Computed properties of Ba2CN2O (R-3m)

This crystal was modelled from Sr2CN2O (R-3m; itself a constructed crystal) by replacing Sr by Ba.

Method
Structure relaxed by HSE06 in the program VASP. Also run on that structure: SCAN (GPAW). Relaxed separately: r2SCAN (VASP) and the machine-learned potential MACE-MPA-0.

Computing times, on virtual CPUs of a shared Intel Xeon server
Method | k-points | One run
HSE06 (VASP) | 4×4×4 | not given
r2SCAN (VASP) | 8×8×8 | not given
SCAN (GPAW) | 8×8×8 | 17 min on 4 CPUs
MS1 (VASP) | 8×8×8 | not given
r2SCAN50 (VASP) | 4×4×4 | not given
HSE06+BSE (VASP) | 7×7×7 | not given
MACE-MPA-0 | n/a | under 1 s on 1 CPU
One run is the wall time to compute the 6-atom cell from scratch, at fixed geometry with those k-points, plus any analysis of its bands, orbitals and charges, which differs between methods. Semilocal runs correct the energies, forces and stresses of HSE06 (VASP) for a coarse k-mesh, and a single run's time leaves them out. The time of a method with +BSE in its name includes its semilocal bands and screening, but not the run whose gap it borrows.

The formation energy's elemental references include diamond-cubic C. The HSE06 k-mesh is coarse, which can put its gap about 0.05 eV off.

Structure
Trigonal, R-3m (No. 166, hexagonal axes), with a = 4.101 Å, c = 25.121 Å
C 3a (0, 0, 0)
N 6c (0, 0, 0.0489)
O 3b (0, 0, 1/2)
Ba 6c (0, 0, 0.2282)

Ba has 3 N at 2.76 and 3 O at 2.83 Å.

Stability
At 0 K, PBEsol in the program Quantum ESPRESSO finds no imaginary vibration at the zone centre.

Properties
Property | Method and value
Band gap (eV) | HSE06 gives 4.17, r2SCAN gives 3.30, SCAN gives 3.23
Formation energy (eV/atom) | HSE06 gives −1.430, r2SCAN gives −1.571, MACE-MPA-0 gives −1.463
Volume per atom (Å³) | HSE06 gives 20.33, r2SCAN gives 20.40, MACE-MPA-0 gives 20.83
Bulk modulus (GPa) | MACE-MPA-0 gives 61
Harmonic-mean electron mass (m_e) | r2SCAN gives 0.879
Harmonic-mean hole mass (m_e) | r2SCAN gives 1.13
Shear modulus (GPa) | MACE-MPA-0 gives 8

In HSE06 the gap is direct; the valence edge is mainly N p and O p; the conduction edge is mainly Ba d. r2SCAN50 typically makes a semiconductor's gap 2.2 eV too wide. The hybrid r2SCAN50 in the program VASP disagrees on the band gap, giving 6.96 eV. Excitons were added by the Bethe-Salpeter equation (HSE06+BSE, in VASP), on r2SCAN bands moved rigidly to the gap of HSE06. In tests, such excitons' binding energies lay 10 to 90% above those of published calculations. The ions are held still. In a polar crystal their screening weakens the real binding, at times severalfold if it is well under 1 eV. The equation's k-mesh and limited bands can put its refractive index 5% off, or 10% near the absorption edge. HSE06's gap is often 1 to 3 eV too narrow in a wide-gap crystal, and about 1 eV in a thin film, which puts the excitons too low by as much, and an index up to 15% too high. In HSE06+BSE, the lowest direct exciton's binding energy is 0.64 eV, the lowest bright exciton's energy is 3.56 eV and the mean refractive index at 589 nm is 1.98. The binding energy counts from the smallest direct gap, and that exciton is dark or weak.